Relaxed structures from a DFT study of these cases:
- FC6H4NH2 adsorbed on amorphous HfO2 with 6.7 OH per nm²
- the reaction OH* + FC6H4NH2 → C6H5FN* + H2O on amorphous HfO2 with 6.7 OH per nm²
- the reaction FC6H4NH2 → FC6H4NH2* (which only swaps a proton with the surface) on amorphous HfO2 with 6.7 OH per nm²

They can include metastable forms and reference structures, such as a clean host or a free molecule. Learned potentials proposed many of the starting structures, and made any amorphous part.

A slab (C6FH20Hf28NO63), relaxed in r2SCAN+rVV10 with the first 49 atoms held:
119
Lattice="11.0452 0 0 -0.3012 10.8186 0 0 0 32.5" pbc="T T F"
H 3.936 6.808 6
O 4.146 7.474 6.655
H 0.503 1.544 7.021
H 2.618 3.776 7.006
O 1.034 0.885 7.479
O 1.971 3.436 7.627
H 6.892 8.544 7.691
O 1.544 9.102 7.87
O 9.528 8.735 8.066
Hf 3.057 7.979 8.209
H 4.377 10.627 8.22
O 2.018 6.307 8.3
O 4.565 9.685 8.312
O 6.901 8.256 8.61
Hf -0.088 9.996 8.558
O 10.165 4.413 8.75
Hf 2.333 1.742 8.914
O 4.261 1.958 8.916
Hf 1.026 4.792 8.981
H 6.879 6.044 8.958
O 9.872 0.572 9.287
O 6.962 5.309 9.578
O 7.57 2.533 9.751
Hf 8.725 8.243 9.782
O 1.72 0.124 9.932
Hf 5.617 9.168 10.042
O 1.548 3.061 10.13
Hf 8.717 4.309 10.109
O 3.958 7.954 10.117
Hf 5.618 2.347 10.356
O 9.403 6.454 10.39
O 10.53 9.066 10.431
O 5.564 0.263 10.567
Hf 8.797 1.012 10.78
O 7.66 9.826 10.836
O 0.983 5.385 10.872
O 5.046 4.194 10.951
O 6.887 7.56 10.973
O 9.74 2.813 11.216
Hf 6.206 5.764 11.69
O 1.466 8.172 11.661
Hf 0.732 10.249 11.7
Hf -0.152 6.857 11.828
Hf 0.517 3.438 11.92
O 7.726 4.499 11.956
O 4.279 2.08 12.061
O 6.846 1.814 12.203
Hf 3.387 7.977 12.179
O 5.192 9.052 12.168
O 9.963 0.165 12.263
O 0.984 1.481 12.34
O 4.173 6.115 12.33
Hf 5.159 0.298 12.632
O 10.299 5.04 12.602
O 2.798 10.179 12.551
Hf 4.022 4 12.754
O 9.413 8.1 12.78
Hf 7.385 8.68 12.754
O 2.087 3.877 13.161
O 6.773 6.863 13.482
O 6.691 10.452 13.484
Hf 7.478 3.142 13.606
O 5.761 4.253 13.601
O 0.457 9.911 13.731
O 0.392 6.877 13.914
Hf 10.79 1.07 13.99
O 8.859 1.736 14.246
O -0.074 3.159 14.231
O 3.017 8.109 14.24
O 4.438 0.147 14.532
Hf 10.206 5.159 14.589
Hf 10.156 8.608 14.738
O 8.264 4.71 14.789
O 7.974 8.778 14.836
Hf 2.252 10.089 14.761
H 5.736 4.938 14.876
O 3.185 5.196 15.03
Hf 7.915 0.142 15.125
O 1.573 1.228 15.071
O 6.571 1.887 15.097
Hf 1.85 3.329 15.159
O 3.898 2.856 15.308
Hf 7.404 6.722 15.446
Hf 1.918 6.803 15.357
O 9.635 10.539 15.404
O 9.467 6.866 15.609
O 0.738 5.058 15.82
O 5.815 5.352 15.811
O 1 8.617 15.869
Hf 4.941 1.312 16.09
O 6.257 7.938 16.649
O 3.103 10.693 16.716
O 6.243 10.689 16.679
Hf 4.175 4.627 16.784
H 6.121 9.713 16.822
H 7.683 3.309 16.99
H 5.44 7.538 16.964
O 2.339 3.588 17.244
O 3.023 6.491 17.163
H 2.768 0.007 17.425
H 9.327 1.506 17.587
O 5.069 2.785 17.591
C 8.558 3.534 17.588
H 1.633 4.131 17.616
N 7.822 5.855 17.709
C 9.467 2.533 17.906
C 8.771 4.843 18.028
H 6.871 5.571 17.989
H 2.93 6.951 17.999
H 8.033 6.709 18.217
H 5.451 2.945 18.457
O 5.045 5.218 18.542
C 10.579 2.85 18.666
C 9.912 5.139 18.769
F 0.397 1.872 19.001
H 4.868 6.018 19.038
C 10.82 4.141 19.103
H 10.087 6.157 19.101
H 0.649 4.349 19.709

A slab (C6FH20Hf28NO63), relaxed in r2SCAN+rVV10 with the first 49 atoms held:
119
Lattice="11.0452 0 0 -0.3012 10.8186 0 0 0 32.5" pbc="T T F"
H 3.936 6.808 6
O 4.146 7.474 6.655
H 0.503 1.544 7.021
H 2.618 3.776 7.006
O 1.034 0.885 7.479
O 1.971 3.436 7.627
H 6.892 8.544 7.691
O 1.544 9.102 7.87
O 9.528 8.735 8.066
Hf 3.057 7.979 8.209
H 4.377 10.627 8.22
O 2.018 6.307 8.3
O 4.565 9.685 8.312
O 6.901 8.256 8.61
Hf -0.088 9.996 8.558
O 10.165 4.413 8.75
Hf 2.333 1.742 8.914
O 4.261 1.958 8.916
Hf 1.026 4.792 8.981
H 6.879 6.044 8.958
O 9.872 0.572 9.287
O 6.962 5.309 9.578
O 7.57 2.533 9.751
Hf 8.725 8.243 9.782
O 1.72 0.124 9.932
Hf 5.617 9.168 10.042
O 1.548 3.061 10.13
Hf 8.717 4.309 10.109
O 3.958 7.954 10.117
Hf 5.618 2.347 10.356
O 9.403 6.454 10.39
O 10.53 9.066 10.431
O 5.564 0.263 10.567
Hf 8.797 1.012 10.78
O 7.66 9.826 10.836
O 0.983 5.385 10.872
O 5.046 4.194 10.951
O 6.887 7.56 10.973
O 9.74 2.813 11.216
Hf 6.206 5.764 11.69
O 1.466 8.172 11.661
Hf 0.732 10.249 11.7
Hf -0.152 6.857 11.828
Hf 0.517 3.438 11.92
O 7.726 4.499 11.956
O 4.279 2.08 12.061
O 6.846 1.814 12.203
Hf 3.387 7.977 12.179
O 5.192 9.052 12.168
O 9.959 0.164 12.252
O 0.987 1.48 12.341
O 4.174 6.112 12.335
O 2.794 10.166 12.541
Hf 5.172 0.3 12.639
O 10.293 5.038 12.583
Hf 4.025 3.995 12.77
O 9.397 8.089 12.793
Hf 7.37 8.714 12.763
O 2.082 3.888 13.161
O 6.726 6.894 13.474
O 6.678 10.464 13.539
Hf 7.476 3.117 13.62
O 5.773 4.234 13.613
O 0.451 9.898 13.718
O 0.386 6.867 13.915
Hf 10.777 1.058 13.972
O -0.087 3.156 14.219
O 3.01 8.115 14.249
O 8.854 1.715 14.286
O 4.386 0.199 14.506
Hf 10.218 5.154 14.563
Hf 10.152 8.579 14.738
Hf 2.24 10.082 14.744
O 8.277 4.702 14.79
H 5.794 4.855 14.928
O 7.941 8.759 14.861
O 3.191 5.219 15.026
O 1.532 1.231 15.088
O 6.565 1.875 15.14
Hf 7.917 0.142 15.231
Hf 1.851 3.326 15.154
O 3.875 2.865 15.257
Hf 7.414 6.689 15.381
Hf 1.917 6.806 15.38
O 9.656 10.492 15.361
O 9.459 6.827 15.631
O 0.726 5.041 15.824
O 5.876 5.303 15.845
O 0.976 8.619 15.861
Hf 4.899 1.337 16.079
O 6.075 10.606 16.647
O 3.084 10.678 16.694
H 9.881 3.238 16.825
Hf 4.174 4.692 16.802
H 5.932 9.666 16.86
O 6.646 7.619 16.98
H 9.836 0.797 17.198
O 2.349 3.575 17.239
O 2.917 6.463 17.183
H 2.479 10.72 17.439
N 8.861 0.902 17.465
O 5.032 2.835 17.591
H 1.681 4.146 17.637
H 6.074 7.102 17.569
C 9.2 3.295 17.669
H 9.411 5.428 17.925
H 8.6 0.105 18.037
H 3.145 6.923 17.994
C 8.595 2.126 18.125
H 5.753 2.914 18.226
C 8.942 4.515 18.274
O 4.89 5.587 18.473
H 5.584 5.232 19.031
C 7.717 2.184 19.206
C 8.062 4.546 19.342
H 7.252 1.276 19.574
C 7.445 3.404 19.823
F 7.796 5.724 19.941
H 6.78 3.467 20.676

A slab (C6FH20Hf28NO63), relaxed in r2SCAN+rVV10 with the first 49 atoms held:
119
Lattice="11.0452 0 0 -0.3012 10.8186 0 0 0 32.5" pbc="T T F"
H 3.936 6.808 6
O 4.146 7.474 6.655
H 0.503 1.544 7.021
H 2.618 3.776 7.006
O 1.034 0.885 7.479
O 1.971 3.436 7.627
H 6.892 8.544 7.691
O 1.544 9.102 7.87
O 9.528 8.735 8.066
Hf 3.057 7.979 8.209
H 4.377 10.627 8.22
O 2.018 6.307 8.3
O 4.565 9.685 8.312
O 6.901 8.256 8.61
Hf -0.088 9.996 8.558
O 10.165 4.413 8.75
Hf 2.333 1.742 8.914
O 4.261 1.958 8.916
Hf 1.026 4.792 8.981
H 6.879 6.044 8.958
O 9.872 0.572 9.287
O 6.962 5.309 9.578
O 7.57 2.533 9.751
Hf 8.725 8.243 9.782
O 1.72 0.124 9.932
Hf 5.617 9.168 10.042
O 1.548 3.061 10.13
Hf 8.717 4.309 10.109
O 3.958 7.954 10.117
Hf 5.618 2.347 10.356
O 9.403 6.454 10.39
O 10.53 9.066 10.431
O 5.564 0.263 10.567
Hf 8.797 1.012 10.78
O 7.66 9.826 10.836
O 0.983 5.385 10.872
O 5.046 4.194 10.951
O 6.887 7.56 10.973
O 9.74 2.813 11.216
Hf 6.206 5.764 11.69
O 1.466 8.172 11.661
Hf 0.732 10.249 11.7
Hf -0.152 6.857 11.828
Hf 0.517 3.438 11.92
O 7.726 4.499 11.956
O 4.279 2.08 12.061
O 6.846 1.814 12.203
Hf 3.387 7.977 12.179
O 5.192 9.052 12.168
O 9.973 0.16 12.247
O 0.991 1.483 12.335
O 4.176 6.116 12.335
Hf 5.144 0.296 12.635
O 10.294 5.042 12.602
O 2.799 10.188 12.551
Hf 7.383 8.697 12.744
Hf 4.035 3.987 12.8
O 9.409 8.099 12.797
O 2.082 3.915 13.155
O 6.747 6.889 13.468
O 6.691 10.46 13.489
Hf 7.494 3.133 13.584
O 5.803 4.277 13.597
O 0.458 9.91 13.728
O 0.395 6.876 13.919
Hf 10.79 1.062 13.971
O 8.859 1.716 14.228
O -0.07 3.151 14.212
O 3.018 8.126 14.243
O 4.454 0.14 14.539
Hf 10.243 5.15 14.59
O 8.3 4.677 14.845
Hf 10.168 8.604 14.753
O 7.937 8.768 14.85
Hf 2.259 10.103 14.769
H 5.813 4.898 14.892
O 3.221 5.242 15.019
Hf 7.903 0.137 15.142
O 1.563 1.226 15.064
O 6.582 1.897 15.089
O 3.898 2.859 15.112
Hf 1.865 3.325 15.14
Hf 7.447 6.718 15.385
Hf 1.931 6.816 15.371
O 9.626 10.528 15.384
O 9.482 6.841 15.619
O 0.771 5.038 15.816
O 5.899 5.337 15.819
O 0.994 8.641 15.86
Hf 4.913 1.404 16.058
H 9.091 2.276 16.484
O 3.103 10.779 16.716
O 6.226 10.767 16.705
Hf 4.205 4.753 16.795
H 7.73 4.155 16.885
O 6.749 7.566 17.044
H 6.109 9.872 17.064
H 0.049 0.959 17.173
O 2.481 3.519 17.195
O 2.962 6.515 17.164
C 9.579 2.471 17.435
H 2.809 0.071 17.464
O 5.185 2.935 17.507
H 6.134 7.084 17.619
H 1.788 3.923 17.732
C 10.712 1.756 17.798
H 6.079 3.133 17.85
N 7.859 4.107 17.894
H 3.117 6.963 17.999
C 9.064 3.482 18.252
H 7.739 5.03 18.294
O 4.923 5.613 18.485
C 0.299 2.081 18.983
H 5.422 5.075 19.103
F 1.405 1.388 19.343
C 9.736 3.792 19.436
C 10.883 3.095 19.803
H 9.362 4.58 20.079
H 0.365 3.328 20.719

A slab (C6FH20Hf28NO63), relaxed in r2SCAN+rVV10 with the first 49 atoms held:
119
Lattice="11.0452 0 0 -0.3012 10.8186 0 0 0 32.5" pbc="T T F"
H 3.936 6.808 6
O 4.146 7.474 6.655
H 0.503 1.544 7.021
H 2.618 3.776 7.006
O 1.034 0.885 7.479
O 1.971 3.436 7.627
H 6.892 8.544 7.691
O 1.544 9.102 7.87
O 9.528 8.735 8.066
Hf 3.057 7.979 8.209
H 4.377 10.627 8.22
O 2.018 6.307 8.3
O 4.565 9.685 8.312
O 6.901 8.256 8.61
Hf -0.088 9.996 8.558
O 10.165 4.413 8.75
Hf 2.333 1.742 8.914
O 4.261 1.958 8.916
Hf 1.026 4.792 8.981
H 6.879 6.044 8.958
O 9.872 0.572 9.287
O 6.962 5.309 9.578
O 7.57 2.533 9.751
Hf 8.725 8.243 9.782
O 1.72 0.124 9.932
Hf 5.617 9.168 10.042
O 1.548 3.061 10.13
Hf 8.717 4.309 10.109
O 3.958 7.954 10.117
Hf 5.618 2.347 10.356
O 9.403 6.454 10.39
O 10.53 9.066 10.431
O 5.564 0.263 10.567
Hf 8.797 1.012 10.78
O 7.66 9.826 10.836
O 0.983 5.385 10.872
O 5.046 4.194 10.951
O 6.887 7.56 10.973
O 9.74 2.813 11.216
Hf 6.206 5.764 11.69
O 1.466 8.172 11.661
Hf 0.732 10.249 11.7
Hf -0.152 6.857 11.828
Hf 0.517 3.438 11.92
O 7.726 4.499 11.956
O 4.279 2.08 12.061
O 6.846 1.814 12.203
Hf 3.387 7.977 12.179
O 5.192 9.052 12.168
O 9.972 0.16 12.248
O 0.99 1.483 12.335
O 4.176 6.115 12.334
Hf 5.145 0.295 12.636
O 10.293 5.042 12.602
O 2.8 10.186 12.551
Hf 7.383 8.696 12.745
Hf 4.033 3.99 12.795
O 9.409 8.099 12.797
O 2.083 3.907 13.156
O 6.746 6.888 13.468
O 6.69 10.459 13.491
Hf 7.492 3.131 13.586
O 5.799 4.272 13.598
O 0.458 9.909 13.728
O 0.396 6.875 13.919
Hf 10.79 1.061 13.971
O 8.859 1.716 14.228
O -0.071 3.151 14.213
O 3.019 8.125 14.243
O 4.45 0.148 14.538
Hf 10.242 5.151 14.589
O 8.298 4.677 14.847
Hf 10.169 8.603 14.754
O 7.938 8.766 14.85
Hf 2.259 10.103 14.767
H 5.811 4.897 14.893
O 3.218 5.236 15.014
Hf 7.905 0.135 15.144
O 1.563 1.225 15.064
O 6.584 1.895 15.095
O 3.897 2.862 15.141
Hf 1.863 3.326 15.144
Hf 7.445 6.716 15.385
Hf 1.933 6.815 15.371
O 9.627 10.527 15.384
O 9.481 6.839 15.618
O 0.769 5.039 15.816
O 5.896 5.336 15.82
O 0.995 8.639 15.86
Hf 4.917 1.397 16.067
H 9.132 2.261 16.481
O 3.108 10.766 16.716
O 6.229 10.757 16.707
Hf 4.202 4.735 16.79
H 7.728 4.116 16.866
O 6.747 7.566 17.044
H 6.114 9.86 17.06
H 0.097 0.977 17.209
O 2.462 3.524 17.203
O 2.968 6.507 17.16
C 9.587 2.453 17.448
H 2.821 0.04 17.472
O 5.181 2.923 17.517
H 6.134 7.081 17.619
H 1.772 3.943 17.731
C 10.723 1.755 17.835
H 6.081 3.126 17.85
N 7.826 4.054 17.878
H 3.131 6.948 17.997
C 9.029 3.44 18.265
H 7.683 4.971 18.286
O 4.917 5.59 18.486
C 0.267 2.073 19.044
H 5.387 5.045 19.12
F 1.377 1.401 19.425
C 9.655 3.742 19.475
C 10.803 3.061 19.867
H 9.244 4.512 20.117
H 0.251 3.288 20.804

A slab (C6FH20Hf28NO63), relaxed in r2SCAN+rVV10 with the first 49 atoms held:
119
Lattice="11.0452 0 0 -0.3012 10.8186 0 0 0 32.5" pbc="T T F"
H 3.936 6.808 6
O 4.146 7.474 6.655
H 0.503 1.544 7.021
H 2.618 3.776 7.006
O 1.034 0.885 7.479
O 1.971 3.436 7.627
H 6.892 8.544 7.691
O 1.544 9.102 7.87
O 9.528 8.735 8.066
Hf 3.057 7.979 8.209
H 4.377 10.627 8.22
O 2.018 6.307 8.3
O 4.565 9.685 8.312
O 6.901 8.256 8.61
Hf -0.088 9.996 8.558
O 10.165 4.413 8.75
Hf 2.333 1.742 8.914
O 4.261 1.958 8.916
Hf 1.026 4.792 8.981
H 6.879 6.044 8.958
O 9.872 0.572 9.287
O 6.962 5.309 9.578
O 7.57 2.533 9.751
Hf 8.725 8.243 9.782
O 1.72 0.124 9.932
Hf 5.617 9.168 10.042
O 1.548 3.061 10.13
Hf 8.717 4.309 10.109
O 3.958 7.954 10.117
Hf 5.618 2.347 10.356
O 9.403 6.454 10.39
O 10.53 9.066 10.431
O 5.564 0.263 10.567
Hf 8.797 1.012 10.78
O 7.66 9.826 10.836
O 0.983 5.385 10.872
O 5.046 4.194 10.951
O 6.887 7.56 10.973
O 9.74 2.813 11.216
Hf 6.206 5.764 11.69
O 1.466 8.172 11.661
Hf 0.732 10.249 11.7
Hf -0.152 6.857 11.828
Hf 0.517 3.438 11.92
O 7.726 4.499 11.956
O 4.279 2.08 12.061
O 6.846 1.814 12.203
Hf 3.387 7.977 12.179
O 5.192 9.052 12.168
O 9.974 0.161 12.247
O 0.992 1.484 12.336
O 4.176 6.116 12.335
Hf 5.144 0.295 12.635
O 10.293 5.043 12.602
O 2.799 10.188 12.551
Hf 7.383 8.696 12.744
Hf 4.035 3.985 12.801
O 9.409 8.1 12.797
O 2.081 3.919 13.155
O 6.747 6.889 13.468
O 6.691 10.46 13.489
Hf 7.494 3.133 13.584
O 5.803 4.278 13.596
O 0.458 9.911 13.729
O 0.395 6.876 13.92
Hf 10.789 1.062 13.972
O 8.859 1.716 14.228
O -0.07 3.151 14.211
O 3.017 8.126 14.243
O 4.455 0.137 14.54
Hf 10.243 5.15 14.59
O 8.3 4.677 14.845
Hf 10.168 8.605 14.753
O 7.937 8.768 14.849
Hf 2.259 10.103 14.769
H 5.814 4.899 14.892
O 3.222 5.245 15.022
Hf 7.902 0.137 15.142
O 1.563 1.227 15.064
O 6.581 1.897 15.087
O 3.898 2.859 15.101
Hf 1.865 3.325 15.138
Hf 7.447 6.719 15.385
Hf 1.93 6.817 15.372
O 9.625 10.528 15.384
O 9.482 6.841 15.619
O 0.772 5.037 15.816
O 5.899 5.338 15.819
O 0.994 8.642 15.861
Hf 4.911 1.407 16.055
H 9.072 2.262 16.498
O 3.102 10.783 16.715
O 6.224 10.771 16.706
Hf 4.205 4.758 16.796
H 7.732 4.16 16.887
O 6.751 7.566 17.044
H 6.105 9.878 17.067
H 0.032 0.943 17.177
O 2.485 3.518 17.192
O 2.96 6.517 17.167
C 9.574 2.468 17.438
H 2.805 0.079 17.462
O 5.185 2.94 17.503
H 6.135 7.085 17.619
H 1.791 3.915 17.733
C 10.708 1.751 17.796
H 6.078 3.135 17.849
N 7.867 4.116 17.896
H 3.112 6.965 18.002
C 9.075 3.492 18.248
H 7.752 5.041 18.293
O 4.925 5.619 18.485
C 0.312 2.089 18.968
H 5.43 5.082 19.1
F 1.419 1.395 19.323
C 9.766 3.816 19.417
C 10.914 3.118 19.778
H 9.406 4.617 20.053
H 0.41 3.362 20.684

A slab (C6FH20Hf28NO63), relaxed in r2SCAN+rVV10 with the first 49 atoms held:
119
Lattice="11.0452 0 0 -0.3012 10.8186 0 0 0 32.5" pbc="T T F"
H 3.936 6.808 6
O 4.146 7.474 6.655
H 0.503 1.544 7.021
H 2.618 3.776 7.006
O 1.034 0.885 7.479
O 1.971 3.436 7.627
H 6.892 8.544 7.691
O 1.544 9.102 7.87
O 9.528 8.735 8.066
Hf 3.057 7.979 8.209
H 4.377 10.627 8.22
O 2.018 6.307 8.3
O 4.565 9.685 8.312
O 6.901 8.256 8.61
Hf -0.088 9.996 8.558
O 10.165 4.413 8.75
Hf 2.333 1.742 8.914
O 4.261 1.958 8.916
Hf 1.026 4.792 8.981
H 6.879 6.044 8.958
O 9.872 0.572 9.287
O 6.962 5.309 9.578
O 7.57 2.533 9.751
Hf 8.725 8.243 9.782
O 1.72 0.124 9.932
Hf 5.617 9.168 10.042
O 1.548 3.061 10.13
Hf 8.717 4.309 10.109
O 3.958 7.954 10.117
Hf 5.618 2.347 10.356
O 9.403 6.454 10.39
O 10.53 9.066 10.431
O 5.564 0.263 10.567
Hf 8.797 1.012 10.78
O 7.66 9.826 10.836
O 0.983 5.385 10.872
O 5.046 4.194 10.951
O 6.887 7.56 10.973
O 9.74 2.813 11.216
Hf 6.206 5.764 11.69
O 1.466 8.172 11.661
Hf 0.732 10.249 11.7
Hf -0.152 6.857 11.828
Hf 0.517 3.438 11.92
O 7.726 4.499 11.956
O 4.279 2.08 12.061
O 6.846 1.814 12.203
Hf 3.387 7.977 12.179
O 5.192 9.052 12.168
O 9.967 0.162 12.248
O 0.984 1.481 12.337
O 4.175 6.112 12.33
O 2.795 10.161 12.537
Hf 5.172 0.3 12.635
O 10.295 5.036 12.594
Hf 4.026 4.002 12.765
O 9.401 8.09 12.798
Hf 7.373 8.715 12.764
O 2.086 3.874 13.164
O 6.737 6.888 13.475
O 6.675 10.465 13.537
Hf 7.475 3.118 13.609
O 5.772 4.248 13.608
O 0.45 9.895 13.722
O 0.394 6.863 13.919
Hf 10.784 1.06 13.976
O 8.853 1.72 14.237
O -0.077 3.153 14.236
O 3.017 8.107 14.246
O 4.374 0.204 14.498
Hf 10.227 5.148 14.578
Hf 10.153 8.585 14.747
Hf 2.235 10.077 14.749
O 8.291 4.672 14.83
H 5.808 4.859 14.917
O 7.941 8.757 14.862
O 3.2 5.206 15.012
O 1.574 1.229 15.061
O 6.544 1.882 15.12
Hf 7.934 0.152 15.221
Hf 1.861 3.32 15.156
O 3.899 2.873 15.301
Hf 7.423 6.694 15.381
Hf 1.928 6.803 15.377
O 9.646 10.507 15.35
O 9.46 6.826 15.625
O 0.741 5.041 15.831
O 5.894 5.292 15.845
O 0.986 8.609 15.865
Hf 4.902 1.298 16.072
O 6.102 10.584 16.644
O 3.125 10.611 16.688
Hf 4.194 4.659 16.78
H 5.959 9.638 16.837
H 8.624 2.46 16.913
O 6.633 7.626 16.974
N 8.483 1.501 17.214
O 2.973 6.446 17.168
O 2.348 3.608 17.259
H 6.047 7.107 17.547
H 2.659 10.425 17.507
H 10.843 2.686 17.577
O 5.036 2.752 17.639
H 1.698 4.238 17.594
H 7.622 1.456 17.75
C 9.6 0.974 17.927
C 10.795 1.675 17.97
H 3.165 6.897 17.994
H 8.294 9.943 18.392
C 9.225 10.5 18.446
C 0.895 1.08 18.483
H 1.835 1.617 18.482
O 4.908 5.477 18.496
H 4.984 2.722 18.596
C 0.502 10.606 18.949
H 5.662 5.107 18.96
C 10.361 9.896 18.961
H 10.34 8.879 19.331
F 1.637 9.996 19.386

A slab (C6FH18Hf28NO62), relaxed in r2SCAN+rVV10 with the first 49 atoms held:
116
Lattice="11.0452 0 0 -0.3012 10.8186 0 0 0 32.5" pbc="T T F"
H 3.936 6.808 6
O 4.147 7.473 6.655
H 0.503 1.544 7.021
H 2.618 3.776 7.005
O 1.034 0.885 7.479
O 1.971 3.436 7.627
H 6.892 8.544 7.691
O 1.544 9.102 7.869
O 9.528 8.735 8.066
Hf 3.057 7.979 8.209
H 4.377 10.627 8.22
O 2.018 6.307 8.3
O 4.565 9.685 8.312
O 6.901 8.257 8.61
Hf -0.088 9.996 8.559
O 10.165 4.413 8.75
Hf 2.333 1.742 8.914
O 4.261 1.958 8.916
Hf 1.026 4.792 8.981
H 6.879 6.044 8.958
O 9.872 0.572 9.287
O 6.962 5.309 9.578
O 7.571 2.533 9.751
Hf 8.725 8.243 9.782
O 1.72 0.124 9.932
Hf 5.617 9.168 10.042
O 1.548 3.061 10.13
Hf 8.717 4.309 10.109
O 3.958 7.954 10.117
Hf 5.618 2.347 10.356
O 9.403 6.454 10.389
O 10.53 9.066 10.431
O 5.564 0.263 10.567
Hf 8.797 1.012 10.78
O 7.66 9.826 10.836
O 0.983 5.385 10.872
O 5.046 4.194 10.951
O 6.887 7.56 10.973
O 9.74 2.813 11.216
Hf 6.206 5.764 11.69
O 1.466 8.172 11.661
Hf 0.733 10.249 11.7
Hf -0.152 6.857 11.828
Hf 0.517 3.438 11.92
O 7.726 4.499 11.956
O 4.279 2.079 12.061
O 6.846 1.814 12.203
Hf 3.387 7.977 12.179
O 5.192 9.052 12.168
O 9.959 0.167 12.26
O 0.983 1.475 12.335
O 4.168 6.111 12.324
Hf 5.155 0.299 12.633
O 10.291 5.033 12.584
O 2.797 10.178 12.551
Hf 4.023 4.011 12.76
O 9.407 8.094 12.808
Hf 7.381 8.677 12.755
O 2.09 3.859 13.16
O 6.728 6.873 13.462
O 6.697 10.45 13.487
Hf 7.464 3.129 13.609
O 5.76 4.249 13.624
O 0.45 9.902 13.726
O 0.416 6.852 13.902
Hf 10.789 1.063 13.982
O -0.068 3.147 14.219
O 3.03 8.106 14.241
O 8.855 1.734 14.261
O 4.438 0.147 14.532
Hf 10.241 5.138 14.568
O 8.279 4.701 14.816
Hf 10.171 8.598 14.768
Hf 2.251 10.078 14.755
H 5.714 4.99 14.918
O 7.914 8.735 14.875
O 3.195 5.184 15.01
Hf 7.907 0.137 15.132
O 1.572 1.217 15.07
O 6.553 1.854 15.081
Hf 1.862 3.325 15.166
O 3.895 2.855 15.336
Hf 7.478 6.654 15.386
Hf 1.941 6.788 15.369
O 9.619 10.522 15.374
O 9.501 6.816 15.568
O 0.749 5.035 15.817
O 5.819 5.421 15.837
O 1.003 8.621 15.845
Hf 4.923 1.321 16.091
O 3.135 10.658 16.707
O 6.273 10.75 16.749
Hf 4.18 4.655 16.828
H 6.165 9.868 17.137
O 2.974 6.463 17.155
O 2.348 3.579 17.256
N 7.107 7.301 17.385
H 8.628 9.476 17.497
H 2.57 10.654 17.485
O 5.095 2.802 17.6
H 1.679 4.142 17.663
H 6.434 6.701 17.863
H 3.055 6.869 18.023
C 9.033 8.636 18.046
C 8.268 7.465 18.153
H 5.666 2.85 18.368
H -0.143 9.63 18.458
O 4.813 5.398 18.584
C 10.303 8.739 18.596
C 8.788 6.434 18.955
H 8.212 5.522 19.072
H 5.221 4.968 19.335
C 10.803 7.667 19.307
C 10.05 6.527 19.527
F 1.02 7.733 19.807
H 10.463 5.717 20.116

A slab (C6FH18Hf28NO62), relaxed in r2SCAN+rVV10 with the first 49 atoms held:
116
Lattice="11.0452 0 0 -0.3012 10.8186 0 0 0 32.5" pbc="T T F"
H 3.936 6.808 6
O 4.146 7.474 6.655
H 0.503 1.544 7.021
H 2.618 3.776 7.005
O 1.034 0.885 7.479
O 1.971 3.436 7.627
H 6.892 8.544 7.691
O 1.544 9.102 7.87
O 9.528 8.735 8.066
Hf 3.057 7.979 8.209
H 4.377 10.627 8.22
O 2.018 6.307 8.3
O 4.565 9.685 8.312
O 6.901 8.256 8.61
Hf -0.088 9.996 8.558
O 10.165 4.413 8.75
Hf 2.333 1.742 8.914
O 4.261 1.958 8.916
Hf 1.026 4.792 8.981
H 6.879 6.044 8.958
O 9.872 0.572 9.287
O 6.962 5.309 9.578
O 7.57 2.533 9.751
Hf 8.725 8.243 9.782
O 1.72 0.124 9.932
Hf 5.617 9.168 10.042
O 1.548 3.061 10.13
Hf 8.717 4.309 10.109
O 3.958 7.954 10.117
Hf 5.618 2.347 10.356
O 9.403 6.454 10.39
O 10.53 9.066 10.431
O 5.564 0.263 10.567
Hf 8.797 1.012 10.78
O 7.66 9.826 10.836
O 0.983 5.385 10.872
O 5.046 4.194 10.951
O 6.887 7.56 10.973
O 9.74 2.813 11.216
Hf 6.206 5.764 11.69
O 1.466 8.172 11.661
Hf 0.732 10.249 11.7
Hf -0.152 6.857 11.828
Hf 0.517 3.438 11.92
O 7.726 4.499 11.956
O 4.279 2.08 12.061
O 6.846 1.814 12.203
Hf 3.387 7.977 12.179
O 5.192 9.052 12.168
O 9.95 0.171 12.264
O 0.979 1.476 12.337
O 4.168 6.114 12.327
Hf 5.171 0.306 12.642
O 10.289 5.038 12.584
O 2.792 10.181 12.551
Hf 4.027 4.003 12.77
O 9.399 8.098 12.805
Hf 7.373 8.678 12.761
O 2.086 3.881 13.154
O 6.741 6.87 13.466
O 6.701 10.446 13.512
Hf 7.468 3.126 13.606
O 5.775 4.269 13.608
O 0.445 9.904 13.724
O 0.403 6.86 13.902
Hf 10.776 1.062 13.983
O -0.079 3.151 14.205
O 3.01 8.113 14.245
O 8.847 1.729 14.301
O 4.436 0.117 14.534
Hf 10.237 5.141 14.567
Hf 10.158 8.601 14.747
O 8.287 4.694 14.82
Hf 2.244 10.084 14.754
H 5.74 4.955 14.906
O 7.909 8.726 14.898
O 6.506 1.86 15.001
O 3.185 5.216 15.011
O 1.558 1.226 15.067
Hf 1.85 3.327 15.148
Hf 7.902 0.135 15.173
O 3.887 2.884 15.249
Hf 7.484 6.642 15.39
Hf 1.919 6.802 15.369
O 9.616 10.514 15.368
O 9.507 6.824 15.597
O 0.743 5.033 15.816
O 5.832 5.386 15.83
O 0.974 8.626 15.857
Hf 4.9 1.358 16.055
O 3.102 10.713 16.707
O 6.56 0.103 16.781
Hf 4.166 4.686 16.801
O 2.361 3.556 17.229
O 2.946 6.475 17.16
N 6.991 7.253 17.348
H 9.371 8.466 17.444
H 2.489 10.804 17.442
H 6.233 10.219 17.451
O 5.081 2.844 17.558
H 1.686 4.089 17.664
H 6.147 6.809 17.706
H 3.096 6.887 18.014
C 8.617 8.913 18.079
C 7.349 8.301 18.161
H 5.66 2.857 18.321
O 4.779 5.475 18.556
C 8.944 10.025 18.841
H 9.918 10.491 18.752
C 6.448 8.834 19.112
H 5.419 5.097 19.16
H 5.478 8.36 19.227
C 8.014 10.53 19.732
C 6.778 9.933 19.898
F 8.625 0.806 20.467
H 6.08 10.333 20.623
